Relaxed crystal structures

SO2 (Aea2), relaxed in rev-vdW-DF2:
{"group": "Aea2", "cell": {"a": 5.998, "b": 5.836, "c": 6.106}, "sites": [["S", "4a", 0, 0, 0], ["O", "8b", 0.1408, 0.1551, 0.126]]}

ZrOS (P213), relaxed in rev-vdW-DF2:
{"group": "P2_13", "cell": {"a": 5.713}, "sites": [["Zr", "4a", 0.071, 0.071, 0.071], ["S", "4a", 0.3335, 0.3335, 0.3335], ["O", "4a", 0.6556, 0.6556, 0.6556]]}

Sc2O2S (P63/mmc), relaxed in rev-vdW-DF2:
{"group": "P6_3/mmc", "cell": {"a": 3.524, "c": 12.521}, "sites": [["Sc", "4f", "1/3", "2/3", 0.3931], ["O", "4f", "1/3", "2/3", 0.5656], ["S", "2b", 0, 0, 0.25]]}

Hg3(SO4)S2 (Cm), relaxed in rev-vdW-DF2:
{"group": "Cm", "cell": {"a": 14.695, "b": 6.822, "c": 4.656, "beta": 125.68}, "sites": [["Hg", "2a", 0.5, 0, 0], ["Hg", "4b", 0.2502, 0.2449, -0.4892], ["S", "2a", 0.6759, 0, 0.0801], ["S", "2a", 0.331, 0, 0.9648], ["S", "2a", 1.0114, 0, -0.3586], ["O", "2a", 1.0221, 0, 0.3459], ["O", "2a", 0.1276, 0, -0.0129], ["O", "4b", 0.9484, 0.1805, 0.6232]]}

Hg3(SO4)S2 (Cm), relaxed in rev-vdW-DF2:
{"group": "Cm", "cell": {"a": 12.7, "b": 7.103, "c": 7.767, "beta": 141.48}, "sites": [["Hg", "2a", 0.5, 0, 0], ["Hg", "4b", 0.2376, 0.252, -0.0443], ["S", "2a", 0.442, 0, 0.2278], ["S", "2a", 0.5343, 0, 0.7395], ["S", "2a", 0.0887, 0, 0.4319], ["O", "2a", -0.0074, 0, 0.4766], ["O", "2a", 0.9647, 0, 0.1262], ["O", "4b", 0.1983, 0.1729, 0.5635]]}

Hg3(SO4)S2 (R3m), relaxed in rev-vdW-DF2:
{"group": "R3m", "cell": {"a": 7.054, "c": 15.917}, "sites": [["Hg", "9b", 0.502, 0.498, 0], ["S", "3a", 0, 0, 0.2574], ["S", "3a", 0, 0, 0.749], ["S", "3a", 0, 0, 0.9641], ["O", "3a", 0, 0, 0.0568], ["O", "9b", 0.8842, 0.1158, 0.9302]]}

Hg3(SO4)S2 (R3m), relaxed in rev-vdW-DF2:
{"group": "R3m", "cell": {"a": 7.202, "c": 18.564}, "sites": [["Hg", "9b", 0.4997, 0.5003, 0], ["S", "3a", 0, 0, 0.2652], ["S", "3a", 0, 0, 0.7334], ["S", "3a", 0, 0, 0.489], ["O", "3a", 0, 0, 0.5704], ["O", "9b", 0.1137, 0.8863, 0.4637]]}

Hg3(SO4)S2 (R3m), relaxed in rev-vdW-DF2:
{"group": "R3m", "cell": {"a": 7.12, "c": 16.299}, "sites": [["Hg", "9b", 0.4996, 0.5004, 0], ["S", "3a", 0, 0, 0.4056], ["S", "3a", 0, 0, 0.5938], ["S", "3a", 0, 0, 0.1027], ["O", "3a", 0, 0, 0.1946], ["O", "9b", 0.885, 0.115, 0.0712]]}
